Relaxed surfaces of Sc5B8Hg2 (P-3m1)

Miller indices refer to the conventional cell with roughly a = 3.1 Å, c = 21.4 Å. A slab's termination, or an adsorbate's site, needn't be the most stable one. Unless it was free, the lattice is the bulk crystal's, which may come from another functional.

A (11-24) slab (56 B, 14 Hg and 35 Sc atoms), relaxed in r2SCAN with the first 37 atoms held:
105
Lattice="5.4908 0 0 0 22.2297 0 0 0 25.0546" pbc="T T F"
Hg 4.576 8.536 10.644
B 1.83 4.168 10.998
B 3.661 4.175 11
B 1.83 15.342 11.016
B 3.661 15.349 11.018
Sc 2.745 20.873 11.008
Hg 0.915 10.981 11.372
B 0.915 0.331 11.51
B 4.576 0.333 11.511
Sc 0 5.774 11.476
Sc 0 17.062 11.528
Sc 2.745 2.003 12.008
B 1.83 18.734 12.025
B 3.661 18.732 12.025
Sc 2.745 13.291 12.059
Hg 1.83 8.084 12.163
B 0.915 3.723 12.52
B 4.576 3.716 12.517
B 0.915 14.897 12.537
B 4.576 14.89 12.535
Sc 0 20.421 12.527
Hg 3.661 10.529 12.891
Sc 2.745 5.322 12.995
Sc 2.745 16.61 13.047
B 1.83 22.111 13.03
B 3.661 22.109 13.029
Sc 0 1.551 13.527
B 0.915 18.28 13.544
B 4.576 18.282 13.544
Sc 0 12.839 13.578
Hg 4.576 7.632 13.683
B 1.83 3.264 14.037
B 3.661 3.271 14.039
Sc 2.745 19.969 14.047
B 1.83 14.438 14.054
B 3.661 14.445 14.056
Hg 0.915 10.077 14.41
Sc 0.039 14.968 7.428
Sc 5.489 3.275 7.485
Hg 4.697 9.423 7.54
B 0.775 20.07 7.775
B 4.716 20.067 7.776
Sc 2.747 21.834 7.952
B 1.911 4.916 8.058
B 3.577 4.912 8.066
Sc 0.004 6.42 8.089
Hg 0.734 12.036 8.142
B 1.926 16.177 8.13
B 3.582 16.156 8.121
Sc 0.005 17.925 8.397
B 0.858 1.315 8.632
B 4.632 1.314 8.633
Hg 1.87 8.907 8.738
Sc 2.744 2.816 8.956
Sc 2.729 14.139 9.027
B 1.848 19.722 8.997
B 3.644 19.719 8.997
B 0.904 4.61 9.491
B 4.583 4.602 9.486
B 0.91 15.784 9.526
B 4.587 15.772 9.522
Sc 0.001 21.414 9.554
Hg 3.55 11.39 9.69
Sc 2.74 6.235 9.879
B 1.829 0.771 10.012
B 3.663 0.771 10.012
Sc 2.747 17.538 9.979
Sc 0.001 2.488 10.546
Sc 5.48 13.719 10.507
B 0.908 19.19 10.514
B 4.584 19.192 10.513
Sc 0.01 4.894 14.548
Sc 5.49 16.126 14.508
B 0.907 21.651 14.542
B 4.583 21.653 14.54
B 1.828 17.842 15.043
B 3.662 17.842 15.043
Sc 2.744 1.075 15.075
Sc 2.751 12.378 15.176
Hg 1.941 7.223 15.364
B 0.904 2.841 15.533
B 4.581 2.829 15.528
Sc 5.49 19.429 15.501
B 0.908 14.011 15.568
B 4.587 14.003 15.564
Sc 2.761 4.474 16.027
Sc 2.746 15.797 16.099
B 1.847 21.124 16.058
B 3.643 21.121 16.058
Hg 3.621 9.706 16.316
B 0.859 17.299 16.422
B 4.633 17.298 16.423
Sc 5.485 0.688 16.658
B 3.565 2.436 16.924
B 1.909 2.457 16.934
Hg 4.757 6.578 16.913
Sc 5.487 12.193 16.965
B 1.913 13.701 16.989
B 3.58 13.697 16.996
Sc 2.744 19.009 17.102
B 0.775 20.776 17.279
B 4.715 20.773 17.28
Hg 0.793 9.19 17.514
Sc 5.452 3.645 17.627
Sc 0.002 15.338 17.57

A (11-21) slab (56 B, 14 Hg and 35 Sc atoms), relaxed in r2SCAN with the first 41 atoms held:
105
Lattice="5.4908 0 0 2.7454 21.3653 0 0 0 25.7755" pbc="T T F"
B 4.576 15.61 10.914
B 6.406 15.617 10.914
Sc 2.745 17.4 11.047
B 4.576 19.139 11.176
B 6.406 19.137 11.176
Sc 2.745 20.895 11.307
B 1.83 1.287 11.438
B 3.661 1.285 11.438
Sc 5.491 3.025 11.567
B 1.83 4.807 11.7
B 3.661 4.815 11.7
Sc 5.491 6.478 11.824
Hg 1.83 8.881 12.003
Hg 3.661 11.426 12.192
Sc 5.491 13.829 12.371
B 3.661 15.5 12.495
B 7.321 15.492 12.495
Sc 5.491 17.282 12.628
B 3.661 19.02 12.757
B 7.321 19.022 12.757
Sc 5.491 20.777 12.888
B 0.915 1.168 13.018
B 4.576 1.17 13.019
Sc 2.745 2.907 13.148
B 0.915 4.697 13.281
B 4.576 4.69 13.28
Sc 2.745 6.361 13.405
Hg 4.576 8.764 13.583
Hg 6.406 11.308 13.773
Sc 2.745 13.711 13.952
B 4.576 15.375 14.075
B 6.406 15.382 14.076
Sc 2.745 17.165 14.208
B 4.576 18.904 14.338
B 6.406 18.902 14.338
Sc 2.745 20.66 14.468
B 1.83 1.052 14.599
B 3.661 1.05 14.599
Sc 5.491 2.789 14.728
B 1.83 4.572 14.861
B 3.661 4.58 14.862
Hg 6.434 11.808 7.34
Sc 2.75 14.418 7.475
Sc 2.747 17.634 7.816
B 4.657 15.832 7.91
B 6.324 15.819 7.904
Sc 2.746 21.131 8.083
B 4.678 19.367 8.215
B 6.305 19.368 8.214
Sc 5.492 3.255 8.336
Sc 5.498 6.48 8.428
Hg 1.85 9.006 8.435
B 1.931 1.494 8.474
B 3.559 1.493 8.474
B 1.911 5.031 8.692
B 3.579 5.026 8.698
Hg 3.667 11.663 8.787
Sc 5.484 14.007 9.199
B 3.646 15.736 9.346
B 7.336 15.724 9.348
Sc 5.492 17.485 9.485
B 3.639 19.252 9.593
B 7.344 19.252 9.593
Sc 5.491 21.006 9.779
B 0.893 1.405 9.856
B 4.597 1.405 9.855
Hg 4.633 8.979 9.933
Sc 2.745 3.163 10.015
B 0.9 4.928 10.131
B 4.591 4.919 10.127
Sc 2.748 6.656 10.22
Hg 6.4 11.481 10.62
Sc 2.745 13.923 10.759
Sc 5.492 6.266 15.017
Hg 1.837 8.708 15.156
Sc 5.488 13.533 15.556
B 3.645 15.27 15.649
B 7.337 15.261 15.644
Hg 3.603 11.21 15.843
Sc 5.491 17.027 15.761
B 3.639 18.785 15.92
B 7.343 18.785 15.92
Sc 5.491 20.548 15.997
B 0.892 0.937 16.183
B 4.597 0.937 16.183
Sc 2.744 2.704 16.291
B 0.901 4.465 16.427
B 4.59 4.453 16.43
Sc 2.752 6.183 16.576
Hg 4.569 8.527 16.988
B 4.657 15.164 17.078
B 6.325 15.158 17.083
Hg 6.386 11.184 17.34
Sc 2.739 13.709 17.348
B 4.677 18.696 17.302
B 6.306 18.696 17.301
Sc 2.744 16.934 17.439
B 1.931 0.821 17.561
B 3.558 0.822 17.561
Sc 2.745 20.424 17.692
B 1.912 4.37 17.872
B 3.58 4.358 17.866
Sc 5.489 2.556 17.96
Sc 5.486 5.771 18.301
Hg 1.803 8.381 18.435
